Relaxed crystal structures

LuWO4 (P2/c), relaxed in HSE06:
{"group": "P2/c", "cell": {"a": 5.063, "b": 5.412, "c": 5.203, "beta": 96.61}, "sites": [["Lu", "2e", 0, 0.2343, 0.25], ["W", "2f", 0.5, 0.6946, 0.25], ["O", "4g", 0.2428, 0.0881, 0.6055], ["O", "4g", 0.2659, 0.4335, 0.9893]]}

Li7W5O16 (P1), relaxed in r2SCAN+U:
{"group": "P1", "cell": {"a": 5.819, "b": 5.823, "c": 12.029, "alpha": 61.45, "beta": 61.62, "gamma": 62.11}, "sites": [["W", "1a", 0.02, 0.015, 0], ["W", "1a", 0.4728, 0.0063, -0.0015], ["W", "1a", 0.0099, 0.4709, -0.0023], ["W", "1a", 0.502, 0.0173, 0.523], ["W", "1a", 0.9937, 0.5079, 0.4778], ["Li", "1a", 0.0382, -0.0293, 0.5013], ["Li", "1a", -0.0092, 0.0186, 0.2606], ["Li", "1a", -0.0183, 0.008, 0.7518], ["Li", "1a", 0.3773, 0.3657, 0.1935], ["Li", "1a", 0.4016, 0.4218, 0.6677], ["Li", "1a", 0.6026, 0.6252, 0.3075], ["Li", "1a", 0.6197, 0.6081, 0.8174], ["O", "1a", 0.2506, 0.25, 0.1114], ["O", "1a", 0.2652, 0.2695, 0.6069], ["O", "1a", 0.2343, 0.2551, 0.3926], ["O", "1a", 0.2736, 0.2741, 0.8565], ["O", "1a", 0.236, 0.7655, 0.1248], ["O", "1a", 0.2736, 0.8082, 0.6038], ["O", "1a", 0.7698, 0.2329, 0.1226], ["O", "1a", 0.7963, 0.2851, 0.6195], ["O", "1a", 0.74, 0.745, 0.3936], ["O", "1a", 0.7398, 0.7387, 0.9006], ["O", "1a", 0.76, 0.7565, 0.1046], ["O", "1a", 0.7539, 0.774, 0.6093], ["O", "1a", 0.7215, 0.2204, 0.3819], ["O", "1a", 0.7526, 0.2073, 0.8976], ["O", "1a", 0.2053, 0.7352, 0.3967], ["O", "1a", 0.2102, 0.7522, 0.8958]]}
